Relaxed point defects in AlIn3As4 (Amm2)

Each is one defect in a periodic cell, named by the atoms that it adds and removes. Nearby atoms may have rearranged, and its site needn't be the most stable one. Unless it was free, the lattice is the bulk crystal's, which may come from another functional.

One interstitial In atom (Al6As24In19, charge +2, atomic moments summing to 0.6 μB), relaxed in r2SCAN:
49
Lattice="8.4781 -4.2409 6.0011 8.4781 -4.2409 -6.0011 8.4781 8.4818 0" pbc="T T T"
As 10.608 -4.299 -4.658
As 14.848 4.262 -4.653
As 10.525 -0.029 -4.564
As 14.927 -0.009 -4.557
In 10.489 -2.263 -2.998
In 14.946 -2.25 -3.007
In 6.359 -2.14 -3.001
In 12.714 -0.038 -3.018
In 19.068 2.111 -2.999
In 10.488 2.207 -3.014
In 14.934 2.226 -2.996
As 4.225 -2.003 -1.477
As 21.196 1.943 -1.47
As 12.719 -2.169 -1.36
As 8.441 -2.065 -1.413
As 17.001 -2.045 -1.426
As 8.427 1.968 -1.432
As 16.982 1.996 -1.413
As 12.705 2.093 -1.366
In 16.844 -4.305 -0.119
In 8.6 4.217 -0.122
Al 4.253 -0.022 -0.005
Al 8.494 -0.046 0.013
Al 16.961 -0.024 0.012
Al 21.204 -0.043 0.001
In 16.961 4.205 -0.013
Al 8.487 8.443 -0.002
In 12.712 -4.448 0.067
Al 12.725 -0.036 0.09
In 12.731 4.384 0.062
As 6.369 -0.061 1.351
As 10.592 -0.018 1.383
As 14.859 -0.01 1.381
As 19.083 0.023 1.353
As 14.847 -4.256 1.506
As 10.576 -4.244 1.497
As 10.594 4.227 1.505
As 14.858 4.222 1.493
In 6.368 -2.151 2.994
In 10.595 -2.122 2.992
In 14.815 -2.113 2.98
In 10.612 2.091 2.982
In 14.828 2.102 2.987
In 19.052 2.119 2.992
As 8.478 -2.278 4.54
As 12.708 -2.268 4.536
As 12.718 2.209 4.539
As 16.937 2.202 4.542
In 12.731 -0.031 5.844

In in place of one As atom (Al6As23In19, charge -2), relaxed in r2SCAN:
48
Lattice="8.4781 -4.2409 6.0011 8.4781 -4.2409 -6.0011 8.4781 8.4818 0" pbc="T T T"
In 12.693 -0.023 -5.982
In 10.604 -4.213 -4.752
As 14.788 4.196 -4.649
As 14.837 0.009 -4.491
As 10.597 0.036 -4.437
In 6.407 -2.18 -3.03
In 10.6 -2.177 -2.973
In 14.815 -2.111 -2.965
In 14.857 2.136 -2.972
In 10.601 2.186 -3.001
In 19.085 2.209 -3.001
As 4.3 -2.052 -1.485
As 8.47 -1.993 -1.392
As 12.721 -2.007 -1.38
As 16.959 -2.039 -1.417
As 8.487 2.03 -1.426
As 12.715 2.019 -1.421
As 16.961 1.997 -1.401
As 21.195 1.981 -1.399
In 12.742 -4.263 -0.011
In 16.984 -4.266 0.009
Al 4.358 -0.014 -0.033
Al 8.522 0.009 0.032
Al 12.751 -0.005 0.027
Al 16.953 0.001 0.018
Al 21.178 -0.024 0.026
In 8.495 4.244 0.005
In 12.689 4.246 -0.006
In 16.941 4.24 -0.018
As 10.638 -0.028 1.383
As 14.853 0.006 1.363
As 19.062 0.047 1.381
As 6.432 0.063 1.362
As 10.598 -4.231 1.49
As 14.853 -4.245 1.518
As 10.593 4.226 1.542
As 14.817 4.266 1.502
In 10.589 -2.126 3.032
In 14.845 -2.082 2.995
In 6.312 -2.043 2.971
In 10.586 2.085 2.991
In 14.799 2.107 2.975
In 19.079 2.146 3.026
As 8.41 -2.205 4.521
As 12.748 -2.211 4.542
As 16.899 2.175 4.51
As 12.695 2.189 4.572
Al 16.867 4.216 5.946

In in place of one As atom (Al6As23In19, charge -1, atomic moments summing to 0.5 μB), relaxed in r2SCAN:
48
Lattice="8.4781 -4.2409 6.0011 8.4781 -4.2409 -6.0011 8.4781 8.4818 0" pbc="T T T"
In 10.614 -4.23 -4.784
As 14.768 4.2 -4.63
As 10.594 -0.024 -4.476
As 14.84 0.008 -4.497
In 6.369 -2.168 -3.031
In 14.848 -2.118 -2.993
In 10.598 2.14 -2.996
In 14.86 2.129 -2.971
In 10.571 -2.118 -2.891
In 19.096 2.256 -2.916
As 4.275 -2.046 -1.469
As 12.744 -2.055 -1.404
As 8.435 -2.034 -1.386
As 16.969 -2.039 -1.427
As 8.493 2.034 -1.423
As 12.713 2.01 -1.431
As 16.949 1.985 -1.387
As 21.216 1.968 -1.376
Al 4.396 0.018 -0.056
Al 25.292 0.05 -0.051
In 12.75 -4.284 0.011
In 16.967 -4.269 -0.022
Al 8.544 0.01 0.021
Al 12.742 -0.012 0.01
Al 16.952 -0.016 0.021
Al 21.165 -0.043 0.036
In 4.235 4.205 -0.001
In 12.684 4.24 -0.01
In 16.932 4.208 0.013
In 8.5 4.259 0.006
As 6.451 0.051 1.345
As 10.646 -0.01 1.374
As 14.85 0.008 1.358
As 19.054 0.008 1.396
As 10.601 -4.235 1.494
As 14.868 -4.24 1.52
As 10.595 4.297 1.544
As 14.801 4.251 1.507
In 6.296 -2.051 2.953
In 10.593 -2.116 3.015
In 14.863 -2.074 2.983
In 10.598 2.127 2.978
In 14.805 2.106 2.995
In 19.072 2.136 3.023
As 8.403 -2.188 4.486
As 12.759 -2.202 4.512
As 16.918 2.209 4.543
As 12.693 2.183 4.577

As in place of one In atom (Al12As49In35, charge +2), relaxed in r2SCAN:
96
Lattice="0 8.4818 -12.0023 0 8.4818 12.0023 12.7171 8.4818 0" pbc="T T T"
As 6.357 12.724 -10.543
In 2.166 10.554 -9.011
In 10.551 14.897 -9.005
As -0.001 6.39 -7.377
As 0.001 10.582 -7.383
As 4.254 10.712 -7.445
As 8.462 14.737 -7.442
In 4.228 8.477 -6.085
In 8.485 16.972 -6.083
Al 4.252 12.732 -5.996
Al 8.464 12.715 -5.994
As 12.715 16.968 -5.985
Al -0.001 4.247 -5.924
Al -0.001 12.717 -5.927
As 2.009 8.482 -4.577
As 2.131 12.738 -4.622
As 6.357 12.723 -4.617
As 10.584 12.71 -4.62
As 10.704 16.964 -4.576
As 6.288 8.482 -4.491
As 6.425 16.965 -4.49
In 2.069 6.311 -3
In 6.343 10.619 -2.996
In 10.59 10.588 -2.997
In 2.068 10.656 -2.999
In 6.37 14.829 -2.996
In 10.644 14.793 -2.996
In 2.124 14.861 -2.999
In 10.646 19.139 -3.001
As 4.201 6.47 -1.46
As 4.201 10.498 -1.459
As 8.513 14.951 -1.458
As 8.515 18.98 -1.46
As 0 2.022 -1.445
As 0 6.457 -1.402
As 8.469 10.506 -1.446
As 4.245 14.942 -1.447
As 12.715 18.993 -1.402
As 12.715 23.425 -1.447
In -0.001 4.217 -0.001
In 4.212 4.239 -0.02
Al -0.001 8.484 0.04
Al 4.217 8.483 0.001
Al 8.45 8.481 -0.011
In 4.21 12.731 -0.021
In 8.502 12.717 -0.021
Al 4.266 16.966 -0.011
Al 8.499 16.966 0.001
In 8.504 21.211 -0.019
In 12.714 21.232 0
As 10.586 8.482 1.349
As 2.128 16.965 1.348
As 2.117 8.483 1.394
As 6.341 8.482 1.368
As 6.374 16.965 1.367
As 10.598 16.966 1.394
As 2.1 4.231 1.528
As 2.099 12.735 1.529
As 6.356 12.724 1.457
As 10.614 12.712 1.528
As 10.615 21.218 1.531
In 2.123 6.373 3.018
In 6.345 6.363 2.976
In 2.123 10.594 3.019
In 6.343 10.604 2.973
In 10.554 10.553 2.991
In 6.371 14.845 2.972
In 2.16 14.896 2.993
In 10.592 14.854 3.017
In 6.371 19.086 2.975
In 10.592 19.076 3.02
As -0.001 6.226 4.571
As 4.249 6.266 4.564
As 0 10.74 4.573
As 4.249 10.695 4.563
As 8.463 10.719 4.553
As 4.253 14.728 4.554
As 8.467 14.753 4.562
As 8.467 19.182 4.564
In 4.29 8.48 5.987
Al 4.252 12.709 6.005
Al 8.464 12.738 6.004
In 8.423 16.967 5.986
In 12.716 16.964 5.997
As 2.131 12.707 7.381
As 6.358 12.724 7.382
As 10.584 12.742 7.379
As 2.144 8.483 7.47
As 10.57 16.967 7.469
In 2.125 10.587 9.005
In 6.371 10.621 9.006
In 6.344 14.828 9.005
In 10.59 14.863 9.003
As 4.247 10.509 10.557
As 8.469 14.939 10.556
Al -0.001 8.482 11.991

As in place of one Al atom (Al11As49In36, charge +2), relaxed in r2SCAN:
96
Lattice="0 8.4818 -12.0023 0 8.4818 12.0023 12.7171 8.4818 0" pbc="T T T"
As 6.357 12.722 -10.501
In 6.357 10.601 -8.997
In 2.091 10.669 -8.964
In 6.36 14.845 -8.998
In 10.624 14.778 -8.966
As 0 6.258 -7.398
As 0.001 10.708 -7.395
As 4.232 10.693 -7.44
As 8.484 14.753 -7.44
In -0.001 8.482 -5.987
In 4.233 8.482 -6.012
Al 4.235 12.729 -5.995
Al 8.481 12.717 -5.996
In 8.484 16.963 -6.013
As 2.117 12.722 -4.602
As 6.358 12.723 -4.633
As 10.601 12.726 -4.606
As 2.123 8.483 -4.499
As 6.357 8.48 -4.513
As 6.36 16.962 -4.514
As 10.594 16.964 -4.498
In 2.129 6.361 -2.99
In 2.126 10.606 -2.987
In 6.343 10.611 -3.02
In 10.525 10.583 -3.034
In 6.374 14.835 -3.018
In 10.591 14.841 -2.99
In 2.187 14.863 -3.024
In 10.589 19.087 -2.986
As 12.715 10.523 -1.46
As 0.002 6.452 -1.442
As 4.248 6.463 -1.437
As -0.001 10.51 -1.439
As 4.246 10.499 -1.437
As 8.458 10.521 -1.44
As 0 14.922 -1.448
As 4.259 14.924 -1.437
As 8.473 14.946 -1.437
As 8.469 18.982 -1.437
Al 8.448 8.482 -0.055
Al 4.269 16.962 -0.055
In 0 4.276 0.044
In 4.256 4.255 -0.022
Al 0.001 8.479 0.022
Al 4.257 8.481 0.009
In 4.258 12.705 -0.021
In 8.461 12.739 -0.022
Al 8.461 16.963 0.009
In 8.459 21.188 -0.02
In 0.001 12.68 0.055
As 2.131 8.481 1.375
As 6.386 8.481 1.393
As 10.603 8.481 1.406
As 2.115 16.964 1.408
As 6.331 16.963 1.393
As 10.587 16.964 1.375
As 2.139 4.259 1.49
As 2.143 12.701 1.494
As 6.36 12.722 1.501
As 10.578 12.743 1.49
As 10.575 21.183 1.493
In 2.122 6.386 3.009
In 2.126 10.574 3.013
In 6.365 10.601 3.005
In 10.63 10.668 3.034
In 2.091 14.78 3.035
In 6.354 14.844 3.003
In 10.593 14.869 3.009
In 10.594 19.056 3.013
As -0.001 6.26 4.561
As 4.241 6.263 4.561
As 0.002 10.702 4.562
As 4.245 10.7 4.562
As 8.49 10.691 4.561
As 8.475 14.743 4.56
As 4.231 14.754 4.562
As 8.476 19.181 4.562
Al 0.001 4.265 6.033
In 0 8.48 5.961
In 4.257 8.481 5.968
Al 0.001 12.7 6.028
Al 4.236 12.718 6.006
Al 8.483 12.727 6.006
In 8.458 16.961 5.967
As 2.116 12.726 7.397
As 6.359 12.722 7.369
As 10.601 12.72 7.399
As 2.12 8.48 7.466
As 10.597 16.96 7.464
In 2.187 10.585 8.971
In 6.371 10.611 8.983
In 6.346 14.834 8.984
In 10.531 14.861 8.977
As 4.257 10.52 10.563
As 8.461 14.924 10.566
As 0 8.484 11.988

One As vacancy (Al12As47In36, charge +3), relaxed in r2SCAN:
95
Lattice="0 8.4818 -12.0023 0 8.4818 12.0023 12.7171 8.4818 0" pbc="T T T"
As 6.358 12.743 -10.495
In 2.12 10.579 -9.061
In 10.573 14.836 -9.017
As 0.026 6.218 -7.449
As 0.033 10.734 -7.447
As 4.207 10.744 -7.45
As 8.486 14.749 -7.431
In 4.604 8.486 -6.276
In 12.349 16.959 -6.274
Al 8.475 12.72 -6.003
Al 12.675 12.693 -5.97
Al 4.275 12.751 -5.973
In 8.468 16.962 -6.016
As 2.117 12.749 -4.65
As 6.373 12.746 -4.617
As 10.575 12.697 -4.615
As 6.367 16.96 -4.494
As 6.365 8.479 -4.438
As 10.588 16.961 -4.435
In 10.583 10.598 -2.981
In 6.397 10.664 -3.003
In 6.366 14.845 -2.983
In 10.553 14.777 -2.999
In 2.118 14.881 -2.975
In 6.361 19.077 -2.987
In 10.547 19.151 -3.006
In 2.119 5.967 -2.724
In 2.111 10.992 -2.731
As 4.286 6.478 -1.427
As 4.281 10.486 -1.429
As 8.476 10.504 -1.414
As 12.707 10.501 -1.434
As 4.243 14.94 -1.437
As 8.473 14.939 -1.413
As 12.669 14.953 -1.423
As 8.468 18.988 -1.418
As 12.663 18.965 -1.428
As 12.709 23.417 -1.436
In 4.247 4.217 0.006
Al 8.461 8.478 0.018
Al 12.7 8.476 0.002
In 4.244 12.745 0.002
In 8.474 12.722 -0.002
In 12.707 12.693 0.008
Al 4.249 16.964 0.003
Al 8.487 16.964 0.02
In 8.476 21.205 -0.008
In 12.705 21.223 0.005
Al 0.016 8.478 0.056
Al 4.216 8.482 0.056
As 2.115 16.96 1.347
As 2.116 8.481 1.415
As 6.345 8.483 1.39
As 10.591 8.47 1.38
As 6.357 16.97 1.382
As 10.603 16.957 1.389
As 2.119 4.255 1.494
As 2.117 12.705 1.491
As 6.353 12.711 1.506
As 10.596 12.729 1.508
As 10.594 21.18 1.505
In 2.113 14.861 2.942
In 2.113 6.363 3.025
In 6.357 6.385 3.02
In 2.119 10.601 3.024
In 6.363 10.589 3.016
In 10.581 10.587 2.982
In 6.364 14.854 2.981
In 10.585 14.854 3.015
In 6.378 19.088 2.986
In 10.595 19.059 3.019
As 4.237 6.269 4.572
As 4.243 10.699 4.571
As 8.491 10.69 4.568
As 4.2 14.708 4.558
As 8.457 14.75 4.566
As 12.707 14.746 4.57
As 8.468 19.175 4.571
As 12.714 19.177 4.573
In 4.256 8.484 5.99
Al 4.271 12.695 6.031
Al 8.473 12.72 5.992
Al 12.677 12.747 6.028
In 8.485 16.96 5.984
In 12.697 16.962 5.99
As 2.114 12.692 7.357
As 6.372 12.695 7.381
As 10.574 12.747 7.379
As 2.118 8.48 7.473
As 10.585 16.966 7.507
In 2.114 10.56 9.031
In 6.401 14.775 8.997
In 10.589 14.848 9.012
As 4.241 10.506 10.568
As 8.483 14.938 10.582
